Relaxed structures from a DFT study of SiCl3CH3 adsorbed on Si-terminated tetragonal WSi2(112)

They can include metastable forms and reference structures, such as a clean host or a free molecule. Learned potentials proposed many of the starting structures, and made any amorphous part.

A slab (CCl3H3Si61W24), relaxed in rev-vdW-DF2 with the first 48 atoms held:
92
Lattice="12.8777 0 0 -3.2607 9.6582 0 0 0 27.5" pbc="T T F"
Si 3.079 3.092 6
Si 9.518 3.092 6
Si -0.154 6.311 6
Si 6.285 6.311 6
Si 3.051 9.531 6
Si 9.49 9.531 6
Si 5.51 2.3 6.67
Si 11.949 2.3 6.67
Si 2.276 5.519 6.67
Si 8.715 5.519 6.67
Si -0.957 8.739 6.67
Si 5.482 8.739 6.67
W 1.479 1.485 7.322
W 7.918 1.485 7.322
W 4.685 4.705 7.322
W 11.124 4.705 7.322
W 1.451 7.924 7.322
W 7.89 7.924 7.322
Si 3.887 0.671 7.973
Si 10.326 0.671 7.973
Si 0.654 3.89 7.973
Si 7.093 3.89 7.973
Si 3.86 7.109 7.973
Si 10.299 7.109 7.973
Si 3.085 3.098 8.643
Si 9.524 3.098 8.643
Si -0.148 6.317 8.643
Si 6.29 6.317 8.643
Si 3.057 9.537 8.643
Si 9.496 9.537 8.643
W 5.493 2.283 9.294
W 11.932 2.283 9.294
W 2.26 5.503 9.294
W 8.699 5.503 9.294
W -0.973 8.722 9.294
W 5.465 8.722 9.294
Si 1.462 1.468 9.946
Si 7.901 1.468 9.946
Si 4.668 4.688 9.946
Si 11.107 4.688 9.946
Si 1.435 7.907 9.946
Si 7.874 7.907 9.946
Si 3.893 0.676 10.616
Si 10.332 0.676 10.616
Si 0.66 3.896 10.616
Si 7.099 3.896 10.616
Si 3.866 7.115 10.616
Si 10.304 7.115 10.616
W 3.077 3.09 11.272
W 9.516 3.089 11.27
W -0.155 6.308 11.272
W 6.283 6.31 11.271
W 3.049 9.528 11.271
W 9.487 9.528 11.267
Si 5.505 2.3 11.881
Si 11.944 2.298 11.88
Si 2.272 5.517 11.882
Si 8.709 5.519 11.882
Si -0.964 8.741 11.873
Si 5.478 8.737 11.882
Si 1.465 1.456 12.77
Si 7.903 1.455 12.762
Si 4.671 4.676 12.765
Si 11.108 4.674 12.758
Si 1.441 7.893 12.755
Si 7.876 7.895 12.766
W 3.919 0.705 13.177
W 10.356 0.705 13.177
W 0.684 3.923 13.178
W 7.123 3.923 13.178
W 3.889 7.143 13.178
W 10.33 7.143 13.173
Si 3.088 3.052 13.89
Si 9.524 3.051 13.886
Si -0.148 6.263 13.889
Si 6.295 6.275 13.888
Si 3.059 9.492 13.887
Si 9.504 9.495 13.875
Si -0.741 2.222 14.384
Si 5.704 2.22 14.388
Si 2.474 5.436 14.39
Si 8.924 5.429 14.387
Si -0.736 8.639 14.366
Si 5.661 8.669 14.39
H 8.42 8.077 16.323
Cl 1.047 0.76 17.404
C 8.338 8.191 17.416
H 7.612 8.987 17.638
Cl -1.492 7.179 17.663
H 7.975 7.244 17.842
Si -2.892 8.614 18.135
Cl 9.885 8.757 20.178

A slab (CCl3H3Si61W24), relaxed in rev-vdW-DF2 with the first 48 atoms held:
92
Lattice="12.8777 0 0 -3.2607 9.6582 0 0 0 27.5" pbc="T T F"
Si 3.079 3.092 6
Si 9.518 3.092 6
Si -0.154 6.311 6
Si 6.285 6.311 6
Si 3.051 9.531 6
Si 9.49 9.531 6
Si 5.51 2.3 6.67
Si 11.949 2.3 6.67
Si 2.276 5.519 6.67
Si 8.715 5.519 6.67
Si -0.957 8.739 6.67
Si 5.482 8.739 6.67
W 1.479 1.485 7.322
W 7.918 1.485 7.322
W 4.685 4.705 7.322
W 11.124 4.705 7.322
W 1.451 7.924 7.322
W 7.89 7.924 7.322
Si 3.887 0.671 7.973
Si 10.326 0.671 7.973
Si 0.654 3.89 7.973
Si 7.093 3.89 7.973
Si 3.86 7.109 7.973
Si 10.299 7.109 7.973
Si 3.085 3.098 8.643
Si 9.524 3.098 8.643
Si -0.148 6.317 8.643
Si 6.29 6.317 8.643
Si 3.057 9.537 8.643
Si 9.496 9.537 8.643
W 5.493 2.283 9.294
W 11.932 2.283 9.294
W 2.26 5.503 9.294
W 8.699 5.503 9.294
W -0.973 8.722 9.294
W 5.465 8.722 9.294
Si 1.462 1.468 9.946
Si 7.901 1.468 9.946
Si 4.668 4.688 9.946
Si 11.107 4.688 9.946
Si 1.435 7.907 9.946
Si 7.874 7.907 9.946
Si 3.893 0.676 10.616
Si 10.332 0.676 10.616
Si 0.66 3.896 10.616
Si 7.099 3.896 10.616
Si 3.866 7.115 10.616
Si 10.304 7.115 10.616
W 3.079 3.089 11.274
W 9.516 3.09 11.271
W -0.157 6.31 11.27
W 6.282 6.308 11.271
W 3.049 9.528 11.272
W 9.488 9.528 11.27
Si 5.506 2.297 11.883
Si 11.942 2.299 11.882
Si 2.268 5.522 11.868
Si 8.71 5.518 11.883
Si -0.962 8.737 11.881
Si 5.478 8.738 11.882
Si 1.463 1.454 12.759
Si 7.905 1.456 12.764
Si 4.677 4.673 12.752
Si 11.109 4.676 12.765
Si 1.437 7.896 12.763
Si 7.876 7.893 12.764
W 3.918 0.703 13.179
W 10.356 0.704 13.179
W 0.683 3.922 13.172
W 7.123 3.923 13.179
W 3.892 7.143 13.177
W 10.328 7.143 13.175
Si 3.084 3.04 13.89
Si 9.527 3.053 13.888
Si -0.146 6.27 13.888
Si 6.294 6.271 13.888
Si 3.061 9.49 13.887
Si 9.498 9.493 13.887
Si 2.498 5.411 14.348
Si -0.733 2.224 14.389
Si 5.711 2.213 14.392
Si 8.912 5.44 14.391
Si -0.775 8.66 14.386
Si 5.682 8.653 14.39
H 1.76 7.787 16.34
Cl -0.918 5.926 17.343
C 1.659 7.865 17.434
Cl 2.157 4.693 17.663
H 1.003 8.715 17.671
H 2.654 8.045 17.868
Si 0.949 6.304 18.121
Cl 0.783 6.401 20.162

A slab (CCl3H3Si61W24), relaxed in rev-vdW-DF2 with the first 48 atoms held:
92
Lattice="12.8777 0 0 -3.2607 9.6582 0 0 0 27.5" pbc="T T F"
Si 3.079 3.092 6
Si 9.518 3.092 6
Si -0.154 6.311 6
Si 6.285 6.311 6
Si 3.051 9.531 6
Si 9.49 9.531 6
Si 5.51 2.3 6.67
Si 11.949 2.3 6.67
Si 2.276 5.519 6.67
Si 8.715 5.519 6.67
Si -0.957 8.739 6.67
Si 5.482 8.739 6.67
W 1.479 1.485 7.322
W 7.918 1.485 7.322
W 4.685 4.705 7.322
W 11.124 4.705 7.322
W 1.451 7.924 7.322
W 7.89 7.924 7.322
Si 3.887 0.671 7.973
Si 10.326 0.671 7.973
Si 0.654 3.89 7.973
Si 7.093 3.89 7.973
Si 3.86 7.109 7.973
Si 10.299 7.109 7.973
Si 3.085 3.098 8.643
Si 9.524 3.098 8.643
Si -0.148 6.317 8.643
Si 6.29 6.317 8.643
Si 3.057 9.537 8.643
Si 9.496 9.537 8.643
W 5.493 2.283 9.294
W 11.932 2.283 9.294
W 2.26 5.503 9.294
W 8.699 5.503 9.294
W -0.973 8.722 9.294
W 5.465 8.722 9.294
Si 1.462 1.468 9.946
Si 7.901 1.468 9.946
Si 4.668 4.688 9.946
Si 11.107 4.688 9.946
Si 1.435 7.907 9.946
Si 7.874 7.907 9.946
Si 3.893 0.676 10.616
Si 10.332 0.676 10.616
Si 0.66 3.896 10.616
Si 7.099 3.896 10.616
Si 3.866 7.115 10.616
Si 10.304 7.115 10.616
W 3.077 3.09 11.272
W 9.515 3.091 11.271
W -0.156 6.309 11.27
W 6.283 6.309 11.271
W 3.049 9.528 11.271
W 9.488 9.527 11.268
Si 5.505 2.299 11.882
Si 11.944 2.3 11.871
Si 2.272 5.518 11.881
Si 8.709 5.519 11.883
Si -0.962 8.738 11.879
Si 5.477 8.736 11.882
Si 1.467 1.455 12.768
Si 7.903 1.457 12.761
Si 4.671 4.676 12.766
Si 11.107 4.677 12.76
Si 1.438 7.894 12.761
Si 7.875 7.896 12.767
W 3.918 0.704 13.178
W 10.355 0.704 13.172
W 0.685 3.924 13.176
W 7.123 3.923 13.179
W 3.889 7.142 13.178
W 10.331 7.142 13.178
Si 3.086 3.053 13.89
Si 9.524 3.052 13.889
Si -0.144 6.268 13.887
Si 6.294 6.278 13.889
Si 3.059 9.494 13.886
Si 9.503 9.496 13.876
Si -0.75 2.233 14.364
Si 5.698 2.225 14.39
Si 2.47 5.439 14.389
Si 8.909 5.439 14.393
Si -0.753 8.65 14.382
Si 5.653 8.678 14.39
H 8.261 8.336 16.363
Cl 1.102 0.825 17.389
C 8.38 8.267 17.456
Cl 10.783 1.703 17.676
H 9.14 7.503 17.68
H 7.421 7.959 17.897
Si 12.155 0.241 18.15
Cl 12.318 0.158 20.192

A slab (CCl3H3Si61W24), relaxed in rev-vdW-DF2 with the first 48 atoms held:
92
Lattice="12.8777 0 0 -3.2607 9.6582 0 0 0 27.5" pbc="T T F"
Si 3.079 3.092 6
Si 9.518 3.092 6
Si -0.154 6.311 6
Si 6.285 6.311 6
Si 3.051 9.531 6
Si 9.49 9.531 6
Si 5.51 2.3 6.67
Si 11.949 2.3 6.67
Si 2.276 5.519 6.67
Si 8.715 5.519 6.67
Si -0.957 8.739 6.67
Si 5.482 8.739 6.67
W 1.479 1.485 7.322
W 7.918 1.485 7.322
W 4.685 4.705 7.322
W 11.124 4.705 7.322
W 1.451 7.924 7.322
W 7.89 7.924 7.322
Si 3.887 0.671 7.973
Si 10.326 0.671 7.973
Si 0.654 3.89 7.973
Si 7.093 3.89 7.973
Si 3.86 7.109 7.973
Si 10.299 7.109 7.973
Si 3.085 3.098 8.643
Si 9.524 3.098 8.643
Si -0.148 6.317 8.643
Si 6.29 6.317 8.643
Si 3.057 9.537 8.643
Si 9.496 9.537 8.643
W 5.493 2.283 9.294
W 11.932 2.283 9.294
W 2.26 5.503 9.294
W 8.699 5.503 9.294
W -0.973 8.722 9.294
W 5.465 8.722 9.294
Si 1.462 1.468 9.946
Si 7.901 1.468 9.946
Si 4.668 4.688 9.946
Si 11.107 4.688 9.946
Si 1.435 7.907 9.946
Si 7.874 7.907 9.946
Si 3.893 0.676 10.616
Si 10.332 0.676 10.616
Si 0.66 3.896 10.616
Si 7.099 3.896 10.616
Si 3.866 7.115 10.616
Si 10.304 7.115 10.616
W 3.076 3.089 11.271
W 9.515 3.09 11.27
W -0.157 6.308 11.272
W 6.282 6.309 11.27
W 3.049 9.528 11.271
W 9.49 9.528 11.274
Si 5.505 2.299 11.883
Si 11.94 2.303 11.868
Si 2.273 5.519 11.882
Si 8.71 5.518 11.881
Si -0.961 8.736 11.883
Si 5.476 8.738 11.882
Si 1.472 1.454 12.753
Si 7.904 1.456 12.765
Si 4.67 4.674 12.764
Si 11.109 4.677 12.763
Si 1.439 7.895 12.763
Si 7.874 7.893 12.759
W 3.917 0.704 13.179
W 10.355 0.703 13.172
W 0.686 3.924 13.176
W 7.122 3.923 13.175
W 3.89 7.143 13.179
W 10.329 7.142 13.179
Si 3.088 3.051 13.888
Si 9.525 3.051 13.888
Si -0.144 6.271 13.886
Si 6.292 6.273 13.887
Si 3.061 9.492 13.888
Si 9.495 9.479 13.891
Si -0.709 2.193 14.348
Si 5.707 2.22 14.391
Si 2.476 5.434 14.39
Si 8.898 5.441 14.385
Si -0.756 8.652 14.392
Si 5.679 8.662 14.389
H -1.422 4.605 16.325
Cl 8.78 2.759 17.359
C -1.516 4.694 17.419
Cl 11.854 1.524 17.674
H 10.708 5.548 17.652
H -0.519 4.876 17.846
Si 10.652 3.141 18.125
Cl 10.497 3.256 20.166

A slab (CCl3H3Si61W24), relaxed in rev-vdW-DF2 with the first 48 atoms held:
92
Lattice="12.8777 0 0 -3.2607 9.6582 0 0 0 27.5" pbc="T T F"
Si 3.079 3.092 6
Si 9.518 3.092 6
Si -0.154 6.311 6
Si 6.285 6.311 6
Si 3.051 9.531 6
Si 9.49 9.531 6
Si 5.51 2.3 6.67
Si 11.949 2.3 6.67
Si 2.276 5.519 6.67
Si 8.715 5.519 6.67
Si -0.957 8.739 6.67
Si 5.482 8.739 6.67
W 1.479 1.485 7.322
W 7.918 1.485 7.322
W 4.685 4.705 7.322
W 11.124 4.705 7.322
W 1.451 7.924 7.322
W 7.89 7.924 7.322
Si 3.887 0.671 7.973
Si 10.326 0.671 7.973
Si 0.654 3.89 7.973
Si 7.093 3.89 7.973
Si 3.86 7.109 7.973
Si 10.299 7.109 7.973
Si 3.085 3.098 8.643
Si 9.524 3.098 8.643
Si -0.148 6.317 8.643
Si 6.29 6.317 8.643
Si 3.057 9.537 8.643
Si 9.496 9.537 8.643
W 5.493 2.283 9.294
W 11.932 2.283 9.294
W 2.26 5.503 9.294
W 8.699 5.503 9.294
W -0.973 8.722 9.294
W 5.465 8.722 9.294
Si 1.462 1.468 9.946
Si 7.901 1.468 9.946
Si 4.668 4.688 9.946
Si 11.107 4.688 9.946
Si 1.435 7.907 9.946
Si 7.874 7.907 9.946
Si 3.893 0.676 10.616
Si 10.332 0.676 10.616
Si 0.66 3.896 10.616
Si 7.099 3.896 10.616
Si 3.866 7.115 10.616
Si 10.304 7.115 10.616
W 3.076 3.089 11.267
W 9.515 3.089 11.271
W -0.156 6.309 11.27
W 6.283 6.309 11.272
W 3.051 9.528 11.272
W 9.488 9.529 11.271
Si 5.503 2.302 11.873
Si 11.944 2.298 11.882
Si 2.272 5.518 11.88
Si 8.711 5.519 11.881
Si -0.964 8.739 11.882
Si 5.478 8.736 11.882
Si 1.464 1.456 12.766
Si 7.908 1.454 12.755
Si 4.67 4.675 12.77
Si 11.108 4.675 12.761
Si 1.437 7.893 12.757
Si 7.877 7.895 12.765
W 3.919 0.704 13.173
W 10.355 0.704 13.178
W 0.684 3.924 13.177
W 7.125 3.924 13.177
W 3.89 7.142 13.179
W 10.329 7.142 13.178
Si 3.092 3.055 13.876
Si 9.525 3.054 13.887
Si -0.147 6.269 13.886
Si 6.294 6.271 13.889
Si 3.058 9.482 13.889
Si 9.501 9.494 13.888
Si -0.75 2.23 14.39
Si 5.731 2.199 14.366
Si 2.467 5.44 14.385
Si 8.91 5.439 14.388
Si -0.745 8.646 14.385
Si 5.68 8.655 14.39
H 1.998 1.585 16.317
C 1.917 1.679 17.411
Cl 4.246 3.9 17.418
Cl 4.963 0.657 17.649
H 1.192 2.472 17.648
H 1.554 0.726 17.822
Si 3.566 2.091 18.134
Cl 3.466 2.217 20.178
